Relaxed structures from a DFT study of these cases:
- tricarbonyl(trimethylenemethane)ruthenium adsorbed on a full inhibitor layer of benzenethiol (bound by PhSH → C6H5S* + ½ H2; 2.8 per nm²) on bare TiN(100)
- the reaction Ru(tmm)(CO)3 → Ru(tmm)(CO)2* + CO* (Ru(tmm)(CO)3 = tricarbonyl(trimethylenemethane)ruthenium) at a full inhibitor layer of benzenethiol (bound by PhSH → C6H5S* + ½ H2; 2.8 per nm²) on bare TiN(100)
- the reaction [C6H5S]* + Ru(tmm)(CO)3 → [C6H5S]Ru(tmm)(CO)2* + CO (Ru(tmm)(CO)3 = tricarbonyl(trimethylenemethane)ruthenium) at a full inhibitor layer of benzenethiol (bound by PhSH → C6H5S* + ½ H2; 2.8 per nm²) on bare TiN(100)
- tricarbonyl(trimethylenemethane)ruthenium adsorbed on a full inhibitor layer of benzenethiol (bound by PhSH → C6H5S* + ½ H2; 2.8 per nm²), less one molecule per cell, on bare TiN(100)
- the reaction Ru(tmm)(CO)3 → Ru(tmm)(CO)2* + CO* (Ru(tmm)(CO)3 = tricarbonyl(trimethylenemethane)ruthenium) at a full inhibitor layer of benzenethiol (bound by PhSH → C6H5S* + ½ H2; 2.8 per nm²), less one molecule per cell, on bare TiN(100)
- the reaction [C6H5S]* + Ru(tmm)(CO)3 → [C6H5S]Ru(tmm)(CO)2* + CO (Ru(tmm)(CO)3 = tricarbonyl(trimethylenemethane)ruthenium) at a full inhibitor layer of benzenethiol (bound by PhSH → C6H5S* + ½ H2; 2.8 per nm²), less one molecule per cell, on bare TiN(100)

They can include metastable forms and reference structures, such as a clean host or a free molecule. Learned potentials proposed many of the starting structures, and made any amorphous part.

A slab (C31H26N80O3RuS4Ti80), relaxed in r2SCAN+rVV10 with the first 80 atoms held:
225
Lattice="13.3585 0 0 0 13.3585 0 0 0 27.5" pbc="T T F"
N 0 0 6
N 6.679 0 6
Ti 4.676 0.668 6
Ti 11.355 0.668 6
N 2.672 1.336 6
N 9.351 1.336 6
Ti 0.668 2.004 6
Ti 7.347 2.004 6
N 5.343 2.672 6
N 12.023 2.672 6
Ti 3.34 3.34 6
Ti 10.019 3.34 6
N 1.336 4.008 6
N 8.015 4.008 6
Ti 6.011 4.676 6
Ti 12.691 4.676 6
N 4.008 5.343 6
N 10.687 5.343 6
Ti 2.004 6.011 6
Ti 8.683 6.011 6
N 0 6.679 6
N 6.679 6.679 6
Ti 4.676 7.347 6
Ti 11.355 7.347 6
N 2.672 8.015 6
N 9.351 8.015 6
Ti 0.668 8.683 6
Ti 7.347 8.683 6
N 5.343 9.351 6
N 12.023 9.351 6
Ti 3.34 10.019 6
Ti 10.019 10.019 6
N 1.336 10.687 6
N 8.015 10.687 6
Ti 6.011 11.355 6
Ti 12.691 11.355 6
N 4.008 12.023 6
N 10.687 12.023 6
Ti 2.004 12.691 6
Ti 8.683 12.691 6
Ti 0 0 8.112
Ti 6.679 0 8.112
N 4.676 0.668 8.112
N 11.355 0.668 8.112
Ti 2.672 1.336 8.112
Ti 9.351 1.336 8.112
N 0.668 2.004 8.112
N 7.347 2.004 8.112
Ti 5.343 2.672 8.112
Ti 12.023 2.672 8.112
N 3.34 3.34 8.112
N 10.019 3.34 8.112
Ti 1.336 4.008 8.112
Ti 8.015 4.008 8.112
N 6.011 4.676 8.112
N 12.691 4.676 8.112
Ti 4.008 5.343 8.112
Ti 10.687 5.343 8.112
N 2.004 6.011 8.112
N 8.683 6.011 8.112
Ti 0 6.679 8.112
Ti 6.679 6.679 8.112
N 4.676 7.347 8.112
N 11.355 7.347 8.112
Ti 2.672 8.015 8.112
Ti 9.351 8.015 8.112
N 0.668 8.683 8.112
N 7.347 8.683 8.112
Ti 5.343 9.351 8.112
Ti 12.023 9.351 8.112
N 3.34 10.019 8.112
N 10.019 10.019 8.112
Ti 1.336 10.687 8.112
Ti 8.015 10.687 8.112
N 6.011 11.355 8.112
N 12.691 11.355 8.112
Ti 4.008 12.023 8.112
Ti 10.687 12.023 8.112
N 2.004 12.691 8.112
N 8.683 12.691 8.112
Ti 4.658 0.665 10.217
N 2.664 1.34 10.247
Ti 0.663 2.009 10.247
Ti 7.348 1.993 10.23
N 5.342 2.672 10.242
Ti 10.025 3.341 10.203
Ti 3.339 3.359 10.236
N 8.005 4.003 10.241
Ti 5.99 4.687 10.223
Ti 12.684 4.679 10.232
Ti 2.017 6.001 10.233
Ti 8.698 5.988 10.239
N 6.685 6.678 10.24
Ti 4.667 7.326 10.221
Ti 11.355 7.337 10.233
N 2.674 8.019 10.242
N 9.359 8.015 10.247
Ti 0.678 8.705 10.225
Ti 7.356 8.683 10.215
N 5.344 9.344 10.237
Ti 3.342 10.035 10.234
N 8.022 10.683 10.243
Ti 6.019 11.361 10.196
N 10.689 12.028 10.222
Ti 2.006 12.676 10.237
N 6.677 -0.001 10.258
N 13.355 0.005 10.264
Ti 11.336 0.656 10.275
N 9.344 1.328 10.257
N 12.02 2.669 10.27
N 1.331 4.008 10.25
N 4.004 5.344 10.253
N 10.691 5.341 10.258
N 0.007 6.685 10.254
N 12.026 9.353 10.254
Ti 10.034 10.05 10.252
N 1.337 10.692 10.253
Ti 12.686 11.364 10.257
N 4.011 12.024 10.252
Ti 8.693 12.673 10.271
Ti 5.349 2.682 12.235
N 9.963 3.315 12.197
Ti 6.683 6.681 12.231
Ti 2.686 8.02 12.243
Ti 9.364 7.998 12.244
N 6.034 11.303 12.189
Ti 0.003 0.01 12.269
N 4.661 0.704 12.28
Ti 2.675 1.329 12.297
Ti 9.307 1.336 12.29
N 3.347 3.34 12.343
Ti 1.331 4.013 12.271
Ti 8.005 4.011 12.276
N 6.016 4.678 12.343
N 12.726 4.7 12.31
Ti 10.707 5.325 12.345
N 1.992 6.023 12.34
Ti -0.001 6.703 12.271
N 4.69 7.359 12.327
N 0.677 8.69 12.317
N 7.351 8.669 12.327
Ti 5.354 9.338 12.259
Ti 12.031 9.352 12.26
N 3.37 10.015 12.337
Ti 8.013 10.659 12.281
Ti 4.035 12.022 12.324
Ti 6.646 13.338 12.333
N 11.357 0.7 12.397
N 0.656 2.013 12.396
N 7.324 1.999 12.351
Ti 11.994 2.691 12.352
Ti 3.996 5.35 12.423
N 8.683 6.014 12.385
N 11.36 7.345 12.383
N 10.019 9.984 12.368
Ti 1.353 10.689 12.382
N 12.712 11.353 12.362
Ti 10.679 12.032 12.358
N 2.014 12.691 12.352
N 8.642 12.696 12.387
H 2.228 3.465 14.347
O 2.774 1.157 14.544
C 10.537 12.018 14.479
S 11.145 3.995 14.607
S 5.337 12.505 14.596
C 9.563 3.326 14.946
H 8.555 5.227 14.897
S 4.02 5.706 14.868
H 1.686 7.61 14.875
S 1.558 10.472 14.938
C 6.093 10.963 14.92
H 8.068 11.783 14.874
C 8.427 4.156 15.008
C 7.496 10.873 14.975
H 10.263 1.305 15.148
C 9.389 1.944 15.144
H 4.261 9.828 15.063
C 5.348 9.782 15.083
C 2.289 0.311 15.201
C 0.675 7.89 15.162
C 7.17 3.625 15.316
C 1.907 3.951 15.264
H 0.002 5.854 15.28
H 9.211 9.638 15.314
C 8.13 9.665 15.258
H 6.311 4.288 15.381
C 13.092 6.898 15.407
C 5.995 8.579 15.383
C 0.354 9.244 15.356
C 8.132 1.433 15.464
H 5.392 7.692 15.548
C 7.381 8.514 15.483
C 7.019 2.264 15.552
H 0.286 2.596 15.597
O 10.328 12.005 15.602
H 8.021 0.374 15.667
H 7.871 7.579 15.736
H 6.05 1.85 15.802
C 2.684 5.005 15.758
C 11.836 7.231 15.913
C 12.463 9.565 15.882
C 0.866 3.412 16.007
H 11.124 6.444 16.131
H 12.246 10.599 16.11
C 13.147 13.32 16.128
O 12.221 0.654 16.163
C 11.541 8.56 16.175
Ru 1.456 12.492 16.345
H 10.6 8.825 16.645
C 2.385 5.5 17.036
C 0.57 3.918 17.265
H 2.975 6.315 17.437
H 3.418 10.689 17.371
H 4.1 12.4 17.45
C 3.24 11.747 17.524
H 13.106 3.507 17.837
C 1.342 4.959 17.775
H 1.085 10.257 18.1
C 1.837 0.207 18.221
H 2.665 0.903 18.16
C 0.959 11.327 18.223
C 2.116 12.157 18.295
H 0.939 0.588 18.694
H 0.051 11.652 18.715
H 1.125 5.364 18.756

A slab (C24H20N80S4Ti80), relaxed in r2SCAN+rVV10 with the first 80 atoms held:
208
Lattice="13.3585 0 0 0 13.3585 0 0 0 25" pbc="T T F"
N 0 0 6
N 6.679 0 6
Ti 4.676 0.668 6
Ti 11.355 0.668 6
N 2.672 1.336 6
N 9.351 1.336 6
Ti 0.668 2.004 6
Ti 7.347 2.004 6
N 5.343 2.672 6
N 12.023 2.672 6
Ti 3.34 3.34 6
Ti 10.019 3.34 6
N 1.336 4.008 6
N 8.015 4.008 6
Ti 6.011 4.676 6
Ti 12.691 4.676 6
N 4.008 5.343 6
N 10.687 5.343 6
Ti 2.004 6.011 6
Ti 8.683 6.011 6
N 0 6.679 6
N 6.679 6.679 6
Ti 4.676 7.347 6
Ti 11.355 7.347 6
N 2.672 8.015 6
N 9.351 8.015 6
Ti 0.668 8.683 6
Ti 7.347 8.683 6
N 5.343 9.351 6
N 12.023 9.351 6
Ti 3.34 10.019 6
Ti 10.019 10.019 6
N 1.336 10.687 6
N 8.015 10.687 6
Ti 6.011 11.355 6
Ti 12.691 11.355 6
N 4.008 12.023 6
N 10.687 12.023 6
Ti 2.004 12.691 6
Ti 8.683 12.691 6
Ti 0 0 8.112
Ti 6.679 0 8.112
N 4.676 0.668 8.112
N 11.355 0.668 8.112
Ti 2.672 1.336 8.112
Ti 9.351 1.336 8.112
N 0.668 2.004 8.112
N 7.347 2.004 8.112
Ti 5.343 2.672 8.112
Ti 12.023 2.672 8.112
N 3.34 3.34 8.112
N 10.019 3.34 8.112
Ti 1.336 4.008 8.112
Ti 8.015 4.008 8.112
N 6.011 4.676 8.112
N 12.691 4.676 8.112
Ti 4.008 5.343 8.112
Ti 10.687 5.343 8.112
N 2.004 6.011 8.112
N 8.683 6.011 8.112
Ti 0 6.679 8.112
Ti 6.679 6.679 8.112
N 4.676 7.347 8.112
N 11.355 7.347 8.112
Ti 2.672 8.015 8.112
Ti 9.351 8.015 8.112
N 0.668 8.683 8.112
N 7.347 8.683 8.112
Ti 5.343 9.351 8.112
Ti 12.023 9.351 8.112
N 3.34 10.019 8.112
N 10.019 10.019 8.112
Ti 1.336 10.687 8.112
Ti 8.015 10.687 8.112
N 6.011 11.355 8.112
N 12.691 11.355 8.112
Ti 4.008 12.023 8.112
Ti 10.687 12.023 8.112
N 2.004 12.691 8.112
N 8.683 12.691 8.112
Ti 4.676 0.657 10.217
Ti 11.346 0.681 10.248
N 2.666 1.338 10.242
N 9.343 1.329 10.249
Ti 0.652 2.012 10.233
Ti 7.349 1.999 10.231
N 5.342 2.673 10.242
Ti 10.026 3.339 10.204
Ti 3.345 3.373 10.226
N 1.331 4.009 10.248
N 8.009 4.006 10.244
Ti 5.992 4.688 10.221
Ti 12.683 4.671 10.234
Ti 2.017 6.004 10.233
Ti 8.7 5.996 10.247
N 6.686 6.679 10.244
Ti 4.669 7.323 10.225
Ti 11.361 7.339 10.238
N 2.675 8.02 10.246
N 9.358 8.009 10.249
Ti 0.675 8.709 10.228
Ti 7.355 8.686 10.22
N 5.341 9.344 10.242
N 12.026 9.35 10.25
Ti 3.337 10.04 10.237
Ti 10.027 10.019 10.232
N 8.019 10.683 10.239
Ti 12.708 11.349 10.229
Ti 6.014 11.358 10.201
Ti 2.002 12.662 10.233
Ti 8.659 12.683 10.244
N 6.673 0 10.259
N 13.356 0.003 10.252
N 12.019 2.673 10.263
N 4.005 5.348 10.253
N 10.692 5.341 10.263
N 0.008 6.684 10.257
N 1.341 10.687 10.26
N 4.01 12.025 10.258
N 10.686 12.026 10.251
Ti 2.665 1.333 12.221
Ti 5.349 2.685 12.234
N 9.964 3.313 12.201
Ti 6.682 6.681 12.236
Ti 2.685 8.019 12.247
Ti 9.365 7.996 12.249
N 6.034 11.309 12.199
Ti 10.679 12.031 12.239
Ti 13.355 0.004 12.254
N 4.647 0.715 12.294
Ti 9.312 1.324 12.277
Ti 12.001 2.682 12.35
N 3.343 3.333 12.339
Ti 1.333 4.012 12.263
Ti 8.013 4.008 12.281
N 6.02 4.677 12.339
N 12.73 4.695 12.31
Ti 10.717 5.317 12.339
N 1.996 6.02 12.346
Ti 0.004 6.7 12.279
N 4.69 7.36 12.339
N 0.678 8.686 12.296
N 7.354 8.673 12.333
Ti 5.356 9.344 12.262
Ti 12.025 9.355 12.272
N 3.367 10.018 12.34
Ti 8.021 10.671 12.275
N 12.675 11.365 12.345
Ti 4.027 12.033 12.341
Ti 6.635 13.347 12.334
N 11.347 0.665 12.406
N 0.663 2.007 12.396
N 7.327 1.997 12.357
Ti 3.996 5.347 12.428
N 8.686 6.014 12.394
N 11.364 7.344 12.377
N 10.026 10.017 12.378
Ti 1.359 10.691 12.437
N 2.011 12.703 12.378
N 8.675 12.686 12.394
H 2.355 3.268 14.399
S 11.235 3.864 14.608
S 5.291 12.554 14.605
H 8.704 5.165 14.882
S 4.062 5.623 14.874
S 1.344 10.52 14.887
C 6.089 11.036 14.948
H 8.063 11.897 14.863
C 9.645 3.231 14.966
C 8.536 4.101 15.013
H 1.74 7.643 14.966
C 7.495 10.984 14.987
C 0.683 7.847 15.122
C 0.231 9.183 15.147
C 5.376 9.836 15.118
H 4.289 9.858 15.109
H 10.269 1.183 15.194
C 9.421 1.861 15.193
C 7.261 3.625 15.327
C 2.045 3.747 15.323
C 8.158 9.791 15.261
H 9.239 9.804 15.299
H 6.424 4.317 15.377
H 0.187 5.771 15.376
C 13.174 6.791 15.376
C 6.056 8.646 15.4
C 12.237 9.412 15.432
C 8.145 1.404 15.525
C 7.445 8.618 15.487
H 11.883 10.437 15.485
C 7.063 2.274 15.59
H 5.477 7.741 15.561
H 0.474 2.341 15.703
C 11.847 7.043 15.727
H 7.962 7.694 15.725
H 7.992 0.357 15.753
H 6.08 1.899 15.849
C 2.768 4.858 15.781
C 11.392 8.347 15.762
H 11.194 6.219 15.98
C 1.021 3.194 16.085
H 10.38 8.544 16.089
C 2.447 5.379 17.042
C 0.701 3.732 17.324
H 2.997 6.236 17.413
C 1.428 4.82 17.799
H 13.255 3.31 17.913
H 1.192 5.248 18.767

A slab (C31H26N80O3RuS4Ti80), relaxed in r2SCAN+rVV10 with the first 80 atoms held:
225
Lattice="13.3585 0 0 0 13.3585 0 0 0 27.5" pbc="T T F"
N 0 0 6
N 6.679 0 6
Ti 4.676 0.668 6
Ti 11.355 0.668 6
N 2.672 1.336 6
N 9.351 1.336 6
Ti 0.668 2.004 6
Ti 7.347 2.004 6
N 5.343 2.672 6
N 12.023 2.672 6
Ti 3.34 3.34 6
Ti 10.019 3.34 6
N 1.336 4.008 6
N 8.015 4.008 6
Ti 6.011 4.676 6
Ti 12.691 4.676 6
N 4.008 5.343 6
N 10.687 5.343 6
Ti 2.004 6.011 6
Ti 8.683 6.011 6
N 0 6.679 6
N 6.679 6.679 6
Ti 4.676 7.347 6
Ti 11.355 7.347 6
N 2.672 8.015 6
N 9.351 8.015 6
Ti 0.668 8.683 6
Ti 7.347 8.683 6
N 5.343 9.351 6
N 12.023 9.351 6
Ti 3.34 10.019 6
Ti 10.019 10.019 6
N 1.336 10.687 6
N 8.015 10.687 6
Ti 6.011 11.355 6
Ti 12.691 11.355 6
N 4.008 12.023 6
N 10.687 12.023 6
Ti 2.004 12.691 6
Ti 8.683 12.691 6
Ti 0 0 8.112
Ti 6.679 0 8.112
N 4.676 0.668 8.112
N 11.355 0.668 8.112
Ti 2.672 1.336 8.112
Ti 9.351 1.336 8.112
N 0.668 2.004 8.112
N 7.347 2.004 8.112
Ti 5.343 2.672 8.112
Ti 12.023 2.672 8.112
N 3.34 3.34 8.112
N 10.019 3.34 8.112
Ti 1.336 4.008 8.112
Ti 8.015 4.008 8.112
N 6.011 4.676 8.112
N 12.691 4.676 8.112
Ti 4.008 5.343 8.112
Ti 10.687 5.343 8.112
N 2.004 6.011 8.112
N 8.683 6.011 8.112
Ti 0 6.679 8.112
Ti 6.679 6.679 8.112
N 4.676 7.347 8.112
N 11.355 7.347 8.112
Ti 2.672 8.015 8.112
Ti 9.351 8.015 8.112
N 0.668 8.683 8.112
N 7.347 8.683 8.112
Ti 5.343 9.351 8.112
Ti 12.023 9.351 8.112
N 3.34 10.019 8.112
N 10.019 10.019 8.112
Ti 1.336 10.687 8.112
Ti 8.015 10.687 8.112
N 6.011 11.355 8.112
N 12.691 11.355 8.112
Ti 4.008 12.023 8.112
Ti 10.687 12.023 8.112
N 2.004 12.691 8.112
N 8.683 12.691 8.112
Ti 4.664 0.658 10.234
Ti 11.339 0.672 10.247
Ti 0.666 2.011 10.231
Ti 7.343 1.989 10.24
N 5.342 2.669 10.246
Ti 10.026 3.343 10.205
Ti 3.346 3.359 10.224
N 1.338 4.008 10.241
N 8.007 4.001 10.248
Ti 5.994 4.682 10.218
Ti 12.688 4.671 10.22
N 4.009 5.346 10.248
Ti 2.02 6.001 10.222
Ti 8.698 5.995 10.242
N 0.009 6.686 10.245
N 6.685 6.676 10.242
Ti 4.668 7.333 10.221
Ti 11.352 7.334 10.232
N 9.356 8.011 10.246
Ti 0.684 8.715 10.225
Ti 7.353 8.681 10.217
N 5.34 9.346 10.241
N 12.025 9.35 10.238
Ti 10.024 10.032 10.229
N 8.016 10.682 10.235
Ti 6.01 11.361 10.204
Ti 12.699 11.358 10.234
N 10.684 12.027 10.244
Ti 8.67 12.681 10.243
N 13.356 0.004 10.252
N 2.666 1.334 10.253
N 9.342 1.332 10.252
N 12.021 2.671 10.255
N 10.693 5.339 10.259
N 2.675 8.022 10.252
Ti 3.334 10.039 10.256
N 1.338 10.693 10.269
N 4.007 12.024 10.27
Ti 2.006 12.669 10.253
N 6.672 13.357 10.263
Ti 13.345 0.01 12.248
N 9.968 3.316 12.224
Ti 0.01 6.694 12.236
Ti 6.694 6.673 12.24
Ti 9.36 7.996 12.245
Ti 12.025 9.354 12.229
N 6.033 11.301 12.193
N 4.657 0.696 12.315
Ti 2.661 1.334 12.292
Ti 9.327 1.329 12.278
N 0.645 2.006 12.328
Ti 5.33 2.682 12.25
Ti 12.009 2.701 12.328
N 3.34 3.338 12.294
Ti 1.365 4.005 12.275
Ti 8.013 4.003 12.261
N 6.023 4.67 12.339
N 12.748 4.704 12.278
Ti 10.71 5.326 12.339
N 1.995 6.026 12.32
N 4.691 7.364 12.332
Ti 2.672 8.021 12.258
N 0.671 8.684 12.335
N 7.355 8.669 12.33
Ti 5.359 9.333 12.263
Ti 8.023 10.657 12.267
N 12.678 11.36 12.338
Ti 4.031 12.027 12.347
Ti 10.664 12.03 12.303
Ti 6.654 13.344 12.346
N 11.351 0.682 12.384
N 7.33 1.999 12.386
Ti 4.025 5.39 12.391
N 8.688 6.003 12.407
N 11.368 7.344 12.398
N 3.352 10.016 12.391
N 10.024 10.003 12.358
Ti 1.333 10.695 12.417
N 2.002 12.701 12.396
N 8.665 12.687 12.369
O 10.575 12.032 14.523
S 11.392 4.006 14.57
S 5.535 12.474 14.636
H 12.803 8.402 14.697
S 4.027 5.755 14.841
C 6.293 10.927 14.924
H 8.306 11.695 14.88
H 0.336 2.548 14.974
C 1.408 2.679 14.996
C 1.925 3.967 14.985
H 1.261 4.824 14.963
C 7.695 10.808 14.984
H 1.854 0.559 15.12
H 10.632 1.256 15.053
C 2.255 1.565 15.06
C 9.894 3.279 15.102
C 3.318 4.176 15.066
H 4.433 9.849 15.07
C 5.516 9.765 15.089
S 1.237 10.693 15.065
C 3.621 1.778 15.224
C 9.767 1.886 15.231
C 4.145 3.062 15.229
H 5.21 3.214 15.327
H 8.871 5.161 15.267
C 0.257 8.098 15.348
C 8.293 9.581 15.282
C 11.486 11.858 15.254
H 4.279 0.932 15.369
C 8.779 4.085 15.365
C 6.128 8.548 15.397
H 9.376 9.532 15.358
C 7.513 8.451 15.505
H 5.508 7.676 15.574
C 8.566 1.33 15.663
C 1.272 9.014 15.654
H 8.486 0.256 15.783
C 7.59 3.519 15.813
H 12.729 6.19 15.766
H 7.975 7.506 15.768
C 7.477 2.14 15.965
C 0.193 6.866 15.983
H 6.761 4.176 16.053
H 6.556 1.691 16.316
Ru 12.765 11.661 16.537
C 2.242 8.644 16.587
C 13.232 0.122 16.711
H 3.022 9.35 16.845
C 1.149 6.521 16.937
O 13.295 1.216 17.068
C 2.174 7.409 17.226
H 1.089 5.566 17.444
H 10.979 9.545 17.358
C 3.634 11.915 17.388
H 12.707 8.922 17.453
C 12.028 9.759 17.531
O 3.208 12.937 17.602
H 2.927 7.148 17.96
H 10.436 11.786 18.11
C 11.488 11.962 18.301
H 1.114 10.347 18.43
C 12.362 10.83 18.409
C 0.385 11.145 18.526
H 11.719 12.863 18.857
H 0.681 12.01 19.106

A slab (C30H26N80O2RuS4Ti80), relaxed in r2SCAN+rVV10 with the first 80 atoms held:
223
Lattice="13.3585 0 0 0 13.3585 0 0 0 27.5" pbc="T T F"
N 0 0 6
N 6.679 0 6
Ti 4.676 0.668 6
Ti 11.355 0.668 6
N 2.672 1.336 6
N 9.351 1.336 6
Ti 0.668 2.004 6
Ti 7.347 2.004 6
N 5.343 2.672 6
N 12.023 2.672 6
Ti 3.34 3.34 6
Ti 10.019 3.34 6
N 1.336 4.008 6
N 8.015 4.008 6
Ti 6.011 4.676 6
Ti 12.691 4.676 6
N 4.008 5.343 6
N 10.687 5.343 6
Ti 2.004 6.011 6
Ti 8.683 6.011 6
N 0 6.679 6
N 6.679 6.679 6
Ti 4.676 7.347 6
Ti 11.355 7.347 6
N 2.672 8.015 6
N 9.351 8.015 6
Ti 0.668 8.683 6
Ti 7.347 8.683 6
N 5.343 9.351 6
N 12.023 9.351 6
Ti 3.34 10.019 6
Ti 10.019 10.019 6
N 1.336 10.687 6
N 8.015 10.687 6
Ti 6.011 11.355 6
Ti 12.691 11.355 6
N 4.008 12.023 6
N 10.687 12.023 6
Ti 2.004 12.691 6
Ti 8.683 12.691 6
Ti 0 0 8.112
Ti 6.679 0 8.112
N 4.676 0.668 8.112
N 11.355 0.668 8.112
Ti 2.672 1.336 8.112
Ti 9.351 1.336 8.112
N 0.668 2.004 8.112
N 7.347 2.004 8.112
Ti 5.343 2.672 8.112
Ti 12.023 2.672 8.112
N 3.34 3.34 8.112
N 10.019 3.34 8.112
Ti 1.336 4.008 8.112
Ti 8.015 4.008 8.112
N 6.011 4.676 8.112
N 12.691 4.676 8.112
Ti 4.008 5.343 8.112
Ti 10.687 5.343 8.112
N 2.004 6.011 8.112
N 8.683 6.011 8.112
Ti 0 6.679 8.112
Ti 6.679 6.679 8.112
N 4.676 7.347 8.112
N 11.355 7.347 8.112
Ti 2.672 8.015 8.112
Ti 9.351 8.015 8.112
N 0.668 8.683 8.112
N 7.347 8.683 8.112
Ti 5.343 9.351 8.112
Ti 12.023 9.351 8.112
N 3.34 10.019 8.112
N 10.019 10.019 8.112
Ti 1.336 10.687 8.112
Ti 8.015 10.687 8.112
N 6.011 11.355 8.112
N 12.691 11.355 8.112
Ti 4.008 12.023 8.112
Ti 10.687 12.023 8.112
N 2.004 12.691 8.112
N 8.683 12.691 8.112
Ti 4.664 0.658 10.234
Ti 11.339 0.672 10.247
Ti 0.665 2.011 10.231
Ti 7.343 1.989 10.24
N 5.342 2.668 10.246
Ti 10.025 3.343 10.205
Ti 3.346 3.36 10.225
N 1.338 4.008 10.241
N 8.008 4.001 10.248
Ti 5.994 4.682 10.218
Ti 12.689 4.67 10.22
N 4.01 5.346 10.248
Ti 2.021 6.001 10.222
Ti 8.698 5.995 10.241
N 0.009 6.686 10.244
N 6.685 6.676 10.242
Ti 4.667 7.332 10.222
Ti 11.352 7.335 10.231
N 9.356 8.011 10.246
Ti 0.684 8.715 10.226
Ti 7.352 8.68 10.217
N 5.34 9.345 10.241
N 12.025 9.35 10.238
Ti 10.024 10.032 10.228
N 8.016 10.682 10.235
Ti 6.009 11.361 10.204
Ti 12.699 11.358 10.234
N 10.684 12.027 10.243
Ti 8.67 12.681 10.242
N 13.355 0.005 10.252
N 2.666 1.334 10.253
N 9.342 1.332 10.252
N 12.021 2.671 10.255
N 10.693 5.339 10.258
N 2.675 8.022 10.252
Ti 3.334 10.039 10.256
N 1.338 10.693 10.269
N 4.007 12.024 10.27
Ti 2.005 12.668 10.252
N 6.672 13.357 10.263
Ti 13.344 0.01 12.248
Ti 5.331 2.681 12.249
N 9.969 3.316 12.224
Ti 0.01 6.693 12.233
Ti 6.694 6.673 12.24
Ti 9.36 7.996 12.244
Ti 12.024 9.355 12.23
N 6.033 11.3 12.192
N 4.657 0.697 12.316
Ti 2.661 1.333 12.29
Ti 9.327 1.329 12.278
N 0.646 2.007 12.329
Ti 12.009 2.703 12.327
N 3.341 3.338 12.299
Ti 1.366 4.005 12.275
Ti 8.014 4.004 12.262
N 6.024 4.67 12.337
N 12.748 4.705 12.277
Ti 10.71 5.328 12.339
N 1.996 6.026 12.322
N 4.691 7.362 12.336
Ti 2.672 8.021 12.258
N 0.67 8.684 12.338
N 7.355 8.669 12.33
Ti 5.359 9.332 12.264
Ti 8.022 10.657 12.265
N 12.677 11.361 12.338
Ti 4.031 12.028 12.348
Ti 10.663 12.029 12.301
Ti 6.653 13.344 12.348
N 11.351 0.682 12.385
N 7.33 1.999 12.385
Ti 4.025 5.389 12.394
N 8.688 6.004 12.406
N 11.368 7.344 12.398
N 3.351 10.016 12.392
N 10.023 10.002 12.356
Ti 1.333 10.696 12.419
N 2.002 12.702 12.394
N 8.664 12.687 12.368
O 10.554 12.021 14.517
S 11.391 4.023 14.569
S 5.53 12.473 14.634
H 12.891 8.362 14.718
S 4.037 5.726 14.846
C 6.288 10.926 14.918
H 8.301 11.693 14.889
H 0.308 2.567 14.98
C 1.382 2.683 15.012
C 1.916 3.963 14.993
H 1.264 4.829 14.957
H 4.428 9.843 15.037
C 7.689 10.806 14.987
H 10.643 1.272 15.057
C 2.214 1.558 15.095
C 9.893 3.291 15.096
C 3.311 4.154 15.081
C 5.511 9.762 15.07
S 1.238 10.724 15.06
H 1.8 0.557 15.153
C 9.774 1.897 15.225
H 8.858 5.166 15.246
C 11.462 11.833 15.249
C 3.58 1.754 15.267
C 4.121 3.032 15.26
C 8.77 4.09 15.344
C 8.286 9.579 15.288
H 4.225 0.899 15.424
H 5.187 3.171 15.364
C 0.35 8.099 15.38
C 6.12 8.544 15.381
H 9.367 9.53 15.373
C 7.504 8.448 15.502
C 8.57 1.335 15.644
H 5.498 7.671 15.55
C 1.329 9.057 15.674
H 8.495 0.261 15.765
C 7.579 3.517 15.777
H 12.89 6.169 15.828
H 7.964 7.502 15.768
C 7.472 2.139 15.93
H 6.742 4.171 16
C 0.331 6.875 16.034
H 6.55 1.682 16.268
Ru 12.743 11.661 16.531
C 2.308 8.738 16.618
C 13.132 0.141 16.671
H 3.056 9.479 16.871
O 13.137 1.245 17.002
C 1.3 6.578 16.989
C 2.289 7.509 17.27
H 11.038 9.492 17.388
H 1.28 5.626 17.505
H 12.788 8.932 17.478
C 12.079 9.744 17.553
H 3.05 7.286 18.009
H 10.421 11.72 18.114
C 11.467 11.937 18.296
H 1.15 10.433 18.429
C 12.381 10.837 18.415
C 0.393 11.203 18.52
H 11.668 12.851 18.841
H 0.659 12.086 19.089
